Relaxed structures from a DFT study of interstitial W at the 30° Shockley partial in Si (Fd-3m)

They can include metastable forms and reference structures, such as a clean host or a free molecule. Learned potentials proposed many of the starting structures, and made any amorphous part.

The defect in the dipole's cell (Si576W, charge +2, net moment 0.4 μB), relaxed in r2SCAN:
577
Lattice="20.5541 -18.8822 0.9265 19.5229 18.8822 -0.7957 0 0 15.3992" pbc="T T T"
Si 11.992 9.031 -0.312
Si 27.568 9.828 -0.265
Si 16.5 5.888 -0.151
Si 25.384 6.671 -0.176
Si 25.364 9.021 -0.183
Si 14.232 9.809 -0.198
Si 14.257 12.177 -0.173
Si 16.551 3.531 -0.086
Si 23.229 3.534 -0.081
Si 23.174 5.887 -0.129
Si 18.726 6.666 -0.124
Si 18.707 9.024 -0.137
Si 20.931 9.805 -0.135
Si 20.94 12.163 -0.104
Si 23.158 12.949 -0.132
Si 16.499 12.951 -0.111
Si 23.194 15.306 -0.063
Si 21.021 2.743 -0.049
Si 16.554 15.311 -0.03
Si 18.797 16.105 -0.012
Si 12.378 -0.411 0.14
Si 18.916 -0.397 0.08
Si 14.551 0.389 0.067
Si 21.122 0.388 0.056
Si 12.421 -2.777 0.264
Si 10.288 -6.033 0.435
Si 10.282 -3.725 0.435
Si 30.378 -3.48 0.402
Si 30.324 -5.868 0.513
Si 8.048 -6.723 0.555
Si 5.877 -2.772 0.67
Si 32.624 -2.713 0.847
Si 5.953 -0.391 0.847
Si 3.787 0.41 0.942
Si 39.551 -0.409 1.071
Si 37.359 0.396 1.127
Si 4.066 2.764 1.165
Si 6.333 3.529 1.243
Si 32.827 -0.37 1.285
Si 6.378 5.894 1.319
Si 33.117 3.607 1.436
Si 33.134 5.947 1.482
Si 8.628 6.644 1.518
Si 30.907 2.867 1.645
Si 28.705 6.723 1.608
Si 28.689 9.061 1.631
Si 10.874 9.841 1.589
Si 9.185 -0.623 1.715
Si 10.95 2.694 1.679
Si 13.136 5.879 1.681
Si 26.51 5.903 1.742
Si 15.357 9.029 1.739
Si 24.253 9.8 1.75
Si 24.355 2.751 1.843
Si 13.174 3.516 1.761
Si 26.554 3.546 1.787
Si 19.843 5.881 1.809
Si 15.367 6.667 1.759
Si 22.061 6.663 1.798
Si 22.038 9.017 1.787
Si 17.589 9.808 1.784
Si 24.254 12.15 1.775
Si 17.606 12.168 1.816
Si 19.835 12.952 1.829
Si 28.825 -0.361 1.869
Si 24.491 0.399 1.894
Si 17.68 2.744 1.861
Si 19.897 3.526 1.865
Si 19.887 15.31 1.905
Si 22.111 16.107 1.883
Si 15.596 -0.4 2.04
Si 22.281 -0.396 1.974
Si 11.246 0.368 2.037
Si 17.802 0.391 2.001
Si 17.966 -16.117 2.101
Si 20.19 -15.322 2.081
Si 26.816 -3.588 2.088
Si 20.173 -3.537 2.11
Si 15.724 -2.753 2.127
Si 22.392 -2.749 2.101
Si 20.24 -12.965 2.155
Si 15.824 -12.158 2.208
Si 22.469 -12.185 2.169
Si 15.823 -9.808 2.232
Si 22.483 -9.826 2.196
Si 24.715 -9.055 2.242
Si 18.04 -9.028 2.194
Si 18.016 -6.673 2.18
Si 24.7 -6.695 2.212
Si 13.571 -5.904 2.243
Si 20.235 -5.893 2.167
Si 13.525 -3.551 2.191
Si 29.079 -2.751 2.16
Si 11.39 -9.062 2.35
Si 26.933 -5.93 2.287
Si 9.169 -2.882 2.327
Si 30.89 0.606 2.265
Si 29.203 -9.857 2.399
Si 11.375 -6.724 2.371
Si 31.447 -6.654 2.485
Si 6.942 -5.955 2.499
Si 6.961 -3.616 2.546
Si 33.697 -5.906 2.672
Si 7.256 0.367 2.696
Si 33.736 -3.542 2.766
Si 36.007 -2.774 2.83
Si 2.716 -0.406 2.86
Si 0.525 0.399 2.916
Si 36.288 -0.419 3.046
Si 34.126 0.39 3.137
Si 7.478 2.706 3.151
Si 34.203 2.769 3.313
Si 32.038 6.725 3.428
Si 9.748 3.432 3.536
Si 29.832 3.738 3.544
Si 9.754 5.822 3.477
Si 29.796 6.045 3.545
Si 11.994 9.026 3.536
Si 11.988 6.646 3.579
Si 27.583 9.812 3.585
Si 14.317 2.736 3.727
Si 27.678 2.846 3.745
Si 16.494 5.884 3.699
Si 23.184 5.881 3.72
Si 18.721 6.664 3.726
Si 25.393 6.676 3.672
Si 18.706 9.023 3.711
Si 25.369 9.027 3.664
Si 14.231 9.812 3.653
Si 20.93 9.806 3.714
Si 14.253 12.181 3.681
Si 20.945 12.165 3.743
Si 16.494 12.953 3.743
Si 23.166 12.951 3.715
Si 27.704 0.498 3.759
Si 21.027 2.743 3.797
Si 16.543 3.525 3.765
Si 23.237 3.525 3.769
Si 16.548 15.313 3.827
Si 23.215 15.31 3.781
Si 18.787 16.106 3.843
Si 18.957 -0.395 3.915
Si 25.527 -0.387 3.865
Si 14.438 0.386 3.947
Si 21.163 0.39 3.893
Si 21.277 -16.116 4.001
Si 16.887 -15.312 4.048
Si 23.519 -15.323 4.023
Si 25.642 -2.795 3.989
Si 19.054 -2.749 4.024
Si 12.225 -0.428 4.046
Si 16.92 -12.956 4.116
Si 23.577 -12.964 4.098
Si 19.14 -12.173 4.088
Si 19.146 -9.816 4.117
Si 21.371 -9.04 4.12
Si 21.346 -6.683 4.103
Si 16.905 -5.892 4.105
Si 23.582 -5.928 4.134
Si 23.449 -3.573 4.084
Si 16.846 -3.539 4.051
Si 12.414 -2.774 4.122
W 27.887 -1.932 4.064
Si 25.819 -12.191 4.162
Si 12.513 -9.827 4.247
Si 25.843 -9.824 4.182
Si 14.718 -9.026 4.166
Si 14.694 -6.677 4.156
Si 28.09 -6.674 4.241
Si 28.084 -9.051 4.295
Si 10.245 -5.913 4.292
Si 10.223 -3.552 4.299
Si 30.312 -3.445 4.33
Si 8.046 -6.724 4.407
Si 30.309 -5.834 4.369
Si 5.917 -2.791 4.511
Si 6.132 -0.429 4.634
Si 32.601 -2.708 4.674
Si 3.924 0.392 4.745
Si 30.929 0.637 4.708
Si 32.978 -0.384 5.033
Si 39.492 -0.408 4.96
Si 37.298 0.399 5.028
Si 4.085 2.755 5.005
Si 6.347 3.518 5.076
Si 6.387 5.886 5.16
Si 33.146 3.619 5.261
Si 33.145 5.956 5.331
Si 30.946 2.879 5.384
Si 8.633 6.643 5.363
Si 10.875 9.838 5.432
Si 10.922 2.68 5.544
Si 13.127 5.867 5.534
Si 28.701 6.724 5.511
Si 28.689 9.061 5.506
Si 13.158 3.5 5.615
Si 26.5 5.91 5.598
Si 15.361 6.659 5.608
Si 22.062 6.662 5.643
Si 15.356 9.023 5.586
Si 22.038 9.016 5.634
Si 17.589 9.803 5.632
Si 24.252 9.798 5.599
Si 24.249 12.147 5.629
Si 17.684 2.746 5.706
Si 24.345 2.734 5.7
Si 19.9 3.527 5.712
Si 26.533 3.557 5.669
Si 19.845 5.882 5.655
Si 17.611 12.163 5.661
Si 19.84 12.951 5.675
Si 19.896 15.309 5.747
Si 22.122 16.108 5.723
Si 15.631 -0.4 5.844
Si 22.254 -0.398 5.845
Si 29.072 -0.396 5.784
Si 17.828 0.393 5.821
Si 24.463 0.375 5.818
Si 20.184 -15.318 5.938
Si 17.956 -16.114 5.961
Si 20.24 -12.959 6.008
Si 22.47 -12.173 6.022
Si 22.494 -9.811 6.049
Si 18.041 -9.026 6.047
Si 18.013 -6.673 6.034
Si 20.231 -5.894 6.023
Si 13.531 -3.555 6.04
Si 20.16 -3.54 5.966
Si 15.729 -2.754 5.968
Si 22.371 -2.747 5.997
Si 11.089 0.349 5.986
Si 15.831 -12.152 6.054
Si 15.825 -9.803 6.083
Si 24.731 -9.032 6.097
Si 24.734 -6.664 6.077
Si 13.576 -5.908 6.085
Si 26.979 -5.876 6.136
Si 27.016 -3.509 6.081
Si 29.203 -9.858 6.249
Si 11.39 -9.066 6.176
Si 11.378 -6.729 6.173
Si 31.446 -6.661 6.324
Si 9.142 -2.872 6.304
Si 29.249 -2.708 6.271
Si 6.935 -5.958 6.353
Si 6.942 -3.62 6.424
Si 33.689 -5.896 6.523
Si 33.723 -3.527 6.61
Si 7.09 0.395 6.649
Si 35.988 -2.763 6.68
Si 2.779 -0.405 6.657
Si 0.584 0.399 6.725
Si 36.148 -0.399 6.937
Si 9.141 -0.62 6.959
Si 7.449 2.724 7.021
Si 33.941 0.427 7.052
Si 34.163 2.787 7.176
Si 9.747 5.828 7.33
Si 32.034 6.719 7.277
Si 9.733 3.441 7.392
Si 29.856 3.549 7.387
Si 29.834 5.91 7.392
Si 11.985 6.647 7.429
Si 11.994 9.026 7.383
Si 27.567 9.827 7.435
Si 16.499 5.888 7.547
Si 25.382 6.675 7.527
Si 25.362 9.024 7.516
Si 14.233 9.808 7.498
Si 14.259 12.177 7.521
Si 27.837 0.417 7.642
Si 14.33 2.736 7.572
Si 21.018 2.741 7.65
Si 27.668 2.765 7.569
Si 16.55 3.531 7.612
Si 23.228 3.524 7.62
Si 23.174 5.879 7.569
Si 18.725 6.666 7.574
Si 18.707 9.024 7.561
Si 20.93 9.805 7.563
Si 20.939 12.163 7.594
Si 23.157 12.95 7.566
Si 16.5 12.952 7.585
Si 23.194 15.306 7.635
Si 25.633 -0.397 7.722
Si 16.558 15.311 7.662
Si 18.799 16.106 7.683
Si 21.291 -16.116 7.843
Si 12.377 -0.411 7.838
Si 18.916 -0.398 7.775
Si 14.55 0.389 7.765
Si 21.123 0.387 7.754
Si 16.866 -15.316 7.905
Si 23.53 -15.325 7.862
Si 23.584 -12.965 7.942
Si 19.135 -12.174 7.94
Si 16.834 -3.537 7.904
Si 23.543 -3.539 7.909
Si 19.041 -2.751 7.88
Si 25.772 -2.74 7.916
Si 16.913 -12.958 7.968
Si 25.826 -12.197 8.006
Si 19.149 -9.816 7.967
Si 25.849 -9.829 8.031
Si 14.709 -9.032 8.018
Si 21.374 -9.034 7.97
Si 14.682 -6.682 8.009
Si 21.358 -6.676 7.952
Si 16.893 -5.892 7.958
Si 23.586 -5.896 7.979
Si 12.42 -2.778 7.964
Si 12.495 -9.817 8.098
Si 28.087 -9.051 8.148
Si 28.093 -6.671 8.103
Si 10.288 -6.033 8.135
Si 10.281 -3.725 8.135
Si 30.334 -5.875 8.228
Si 8.047 -6.724 8.254
Si 30.393 -3.497 8.252
Si 5.877 -2.772 8.369
Si 5.952 -0.392 8.546
Si 32.638 -2.718 8.561
Si 3.787 0.41 8.641
Si 39.55 -0.408 8.768
Si 37.358 0.398 8.824
Si 4.065 2.764 8.864
Si 6.333 3.528 8.942
Si 32.824 -0.375 8.992
Si 6.379 5.892 9.019
Si 33.119 3.612 9.14
Si 33.137 5.95 9.185
Si 8.628 6.642 9.219
Si 28.702 6.721 9.311
Si 28.688 9.059 9.332
Si 10.881 9.824 9.288
Si 9.185 -0.623 9.415
Si 10.95 2.693 9.379
Si 30.912 2.874 9.357
Si 13.137 5.878 9.38
Si 26.506 5.899 9.438
Si 15.358 9.029 9.437
Si 24.252 9.802 9.449
Si 24.351 2.744 9.545
Si 13.174 3.515 9.461
Si 26.549 3.545 9.493
Si 19.842 5.882 9.508
Si 15.368 6.667 9.457
Si 22.06 6.663 9.494
Si 22.038 9.017 9.484
Si 17.589 9.808 9.483
Si 17.607 12.168 9.514
Si 24.253 12.151 9.474
Si 19.836 12.952 9.528
Si 28.832 -0.374 9.647
Si 24.474 0.39 9.626
Si 17.678 2.745 9.559
Si 19.895 3.527 9.563
Si 19.887 15.31 9.603
Si 22.111 16.107 9.582
Si 15.595 -0.399 9.738
Si 22.27 -0.401 9.671
Si 11.246 0.368 9.736
Si 17.801 0.391 9.697
Si 17.967 -16.116 9.802
Si 20.192 -15.321 9.781
Si 20.179 -3.537 9.806
Si 15.719 -2.753 9.826
Si 22.399 -2.754 9.81
Si 20.242 -12.963 9.855
Si 15.825 -12.157 9.908
Si 22.472 -12.181 9.869
Si 15.824 -9.807 9.932
Si 22.489 -9.821 9.897
Si 18.04 -9.027 9.894
Si 24.721 -9.044 9.943
Si 18.016 -6.673 9.879
Si 24.71 -6.682 9.92
Si 13.57 -5.905 9.943
Si 20.234 -5.892 9.867
Si 13.522 -3.552 9.891
Si 26.899 -3.534 9.894
Si 11.388 -9.063 10.05
Si 26.941 -5.895 9.993
Si 9.169 -2.882 10.027
Si 29.116 -2.7 10.024
Si 30.893 0.614 9.965
Si 29.204 -9.859 10.102
Si 11.374 -6.725 10.071
Si 31.463 -6.68 10.185
Si 6.942 -5.955 10.198
Si 6.96 -3.616 10.245
Si 33.707 -5.913 10.369
Si 7.256 0.366 10.396
Si 33.769 -3.55 10.465
Si 36.027 -2.775 10.529
Si 2.716 -0.407 10.559
Si 0.524 0.399 10.614
Si 36.292 -0.42 10.745
Si 34.128 0.385 10.839
Si 7.478 2.705 10.851
Si 34.203 2.765 11.015
Si 32.03 6.719 11.128
Si 9.749 3.43 11.235
Si 29.794 3.719 11.245
Si 9.755 5.819 11.176
Si 29.79 6.027 11.245
Si 11.998 9.019 11.239
Si 11.991 6.64 11.281
Si 27.582 9.813 11.284
Si 14.317 2.737 11.428
Si 27.655 2.771 11.417
Si 16.494 5.884 11.399
Si 23.181 5.886 11.417
Si 18.721 6.665 11.425
Si 25.391 6.679 11.368
Si 18.706 9.023 11.41
Si 25.368 9.028 11.363
Si 14.234 9.807 11.353
Si 20.93 9.806 11.413
Si 14.258 12.176 11.382
Si 20.944 12.165 11.442
Si 16.498 12.951 11.444
Si 23.166 12.951 11.415
Si 27.694 0.404 11.539
Si 21.024 2.744 11.495
Si 16.544 3.526 11.465
Si 23.231 3.532 11.464
Si 16.557 15.31 11.529
Si 23.214 15.309 11.481
Si 18.793 16.105 11.544
Si 18.95 -0.396 11.613
Si 25.524 -0.402 11.593
Si 14.44 0.387 11.647
Si 21.153 0.39 11.589
Si 21.278 -16.116 11.7
Si 16.886 -15.314 11.749
Si 23.519 -15.323 11.722
Si 16.843 -3.54 11.747
Si 19.05 -2.75 11.717
Si 12.226 -0.428 11.746
Si 16.92 -12.957 11.816
Si 23.578 -12.964 11.797
Si 19.139 -12.174 11.787
Si 19.146 -9.816 11.816
Si 21.37 -9.037 11.818
Si 21.349 -6.68 11.801
Si 16.903 -5.893 11.804
Si 23.574 -5.902 11.827
Si 23.52 -3.546 11.757
Si 12.414 -2.773 11.822
Si 25.739 -2.75 11.777
Si 25.82 -12.191 11.861
Si 12.509 -9.832 11.946
Si 25.845 -9.824 11.881
Si 14.714 -9.029 11.866
Si 14.692 -6.679 11.855
Si 28.093 -6.666 11.945
Si 28.085 -9.046 11.997
Si 10.245 -5.913 11.992
Si 10.223 -3.552 11.999
Si 30.348 -3.457 12.001
Si 8.045 -6.723 12.107
Si 30.33 -5.847 12.056
Si 5.917 -2.791 12.211
Si 6.132 -0.429 12.334
Si 32.632 -2.733 12.369
Si 3.923 0.391 12.445
Si 30.936 0.612 12.421
Si 32.987 -0.404 12.734
Si 39.494 -0.409 12.66
Si 37.3 0.397 12.728
Si 4.085 2.755 12.704
Si 6.347 3.518 12.776
Si 6.387 5.885 12.859
Si 33.135 3.614 12.958
Si 33.142 5.951 13.028
Si 30.935 2.865 13.074
Si 8.633 6.639 13.061
Si 10.876 9.832 13.132
Si 10.923 2.68 13.244
Si 13.128 5.867 13.237
Si 28.698 6.724 13.207
Si 28.689 9.061 13.205
Si 13.159 3.5 13.317
Si 26.536 3.557 13.332
Si 26.499 5.908 13.291
Si 15.362 6.658 13.31
Si 22.062 6.665 13.342
Si 15.357 9.022 13.289
Si 22.037 9.018 13.334
Si 17.589 9.803 13.334
Si 24.253 9.797 13.299
Si 24.249 12.146 13.329
Si 28.987 -0.357 13.39
Si 17.685 2.746 13.407
Si 24.34 2.752 13.397
Si 19.901 3.528 13.411
Si 19.845 5.883 13.356
Si 17.611 12.163 13.364
Si 19.84 12.95 13.376
Si 22.122 16.108 13.425
Si 15.632 -0.4 13.545
Si 22.235 -0.403 13.543
Si 17.829 0.393 13.521
Si 24.426 0.399 13.497
Si 19.896 15.308 13.451
Si 20.184 -15.32 13.638
Si 17.957 -16.117 13.661
Si 20.238 -12.962 13.707
Si 22.467 -12.177 13.721
Si 22.487 -9.817 13.747
Si 18.039 -9.028 13.745
Si 18.011 -6.675 13.732
Si 20.228 -5.895 13.718
Si 13.533 -3.555 13.74
Si 20.16 -3.54 13.654
Si 26.909 -3.519 13.731
Si 15.731 -2.754 13.667
Si 22.37 -2.756 13.652
Si 11.09 0.349 13.686
Si 15.828 -12.155 13.753
Si 15.823 -9.806 13.782
Si 24.721 -9.04 13.793
Si 24.713 -6.677 13.764
Si 13.577 -5.907 13.785
Si 26.946 -5.886 13.837
Si 29.141 -2.688 13.835
Si 29.204 -9.862 13.946
Si 11.389 -9.065 13.875
Si 11.379 -6.729 13.872
Si 31.45 -6.668 14.018
Si 9.142 -2.872 14.004
Si 6.935 -5.957 14.053
Si 6.942 -3.62 14.124
Si 33.693 -5.904 14.225
Si 33.736 -3.535 14.311
Si 7.09 0.396 14.348
Si 35.997 -2.766 14.383
Si 2.779 -0.406 14.357
Si 0.584 0.398 14.426
Si 36.155 -0.402 14.639
Si 9.141 -0.62 14.658
Si 33.948 0.423 14.745
Si 7.449 2.724 14.721
Si 34.162 2.784 14.87
Si 9.747 5.828 15.03
Si 32.032 6.718 14.974
Si 9.733 3.44 15.092
Si 29.851 3.546 15.076
Si 29.833 5.908 15.086
Si 11.983 6.65 15.132
Si 27.656 2.779 15.248
Si 27.81 0.435 15.299
Si 14.331 2.736 15.274
Si 25.613 -0.391 15.382
Si 21.291 -16.117 15.543
Si 16.864 -15.318 15.603
Si 23.53 -15.326 15.562
Si 23.583 -12.967 15.641
Si 19.133 -12.177 15.639
Si 21.351 -6.68 15.648
Si 16.838 -3.537 15.603
Si 23.502 -3.544 15.587
Si 19.047 -2.751 15.573
Si 25.707 -2.735 15.577
Si 16.91 -12.96 15.667
Si 25.825 -12.199 15.704
Si 19.145 -9.819 15.665
Si 25.845 -9.83 15.727
Si 14.709 -9.033 15.717
Si 21.369 -9.038 15.668
Si 14.682 -6.682 15.709
Si 16.894 -5.892 15.656
Si 23.576 -5.901 15.671
Si 12.494 -9.818 15.796
Si 28.086 -9.055 15.842
Si 28.086 -6.677 15.789
